Relaxed structures: Ra2YMoO6

In Ra2YMoO6, every Y atom was replaced by La, Er or Yb. Each began in the structure of Ra2YMoO6, and the atoms and the lattice relaxed within its symmetry.

Ra2YMoO6 (Fm-3m), relaxed in PBEsol (our DFT code):
{"group": "Fm-3m", "cell": {"a": 8.415}, "sites": [["Mo", "4b", 0, 0, 0.5], ["O", "24e", 0, 0, 0.2662], ["Ra", "8c", 0.25, 0.25, 0.25], ["Y", "4a", 0, 0, 0]]}

Ra2YMoO6 (Fm-3m), relaxed in PBEsol+U (VASP):
{"group": "Fm-3m", "cell": {"a": 8.412}, "sites": [["Mo", "4b", 0, 0, 0.5], ["O", "24e", 0, 0, 0.2663], ["Ra", "8c", 0.25, 0.25, 0.25], ["Y", "4a", 0, 0, 0]]}

Ra2YMoO6 (Fm-3m), relaxed in r2SCAN-L (VASP):
{"group": "Fm-3m", "cell": {"a": 8.482}, "sites": [["Mo", "4b", 0, 0, 0.5], ["O", "24e", 0, 0, 0.266], ["Ra", "8c", 0.25, 0.25, 0.25], ["Y", "4a", 0, 0, 0]]}

Ra2LaMoO6 (Fm-3m), relaxed in r2SCAN-L (VASP):
{"group": "Fm-3m", "cell": {"a": 8.7}, "sites": [["La", "4a", 0, 0, 0], ["Mo", "4b", 0, 0, 0.5], ["O", "24e", 0, 0, 0.2729], ["Ra", "8c", 0.25, 0.25, 0.25]]}

Ra2ErMoO6 (Fm-3m), spin-polarized, relaxed in PBEsol+U (VASP) (doubtful):
{"group": "Fm-3m", "cell": {"a": 8.389}, "sites": [["Er", "4a", 0, 0, 0], ["Mo", "4b", 0, 0, 0.5], ["O", "24e", 0, 0, 0.2654], ["Ra", "8c", 0.25, 0.25, 0.25]]}
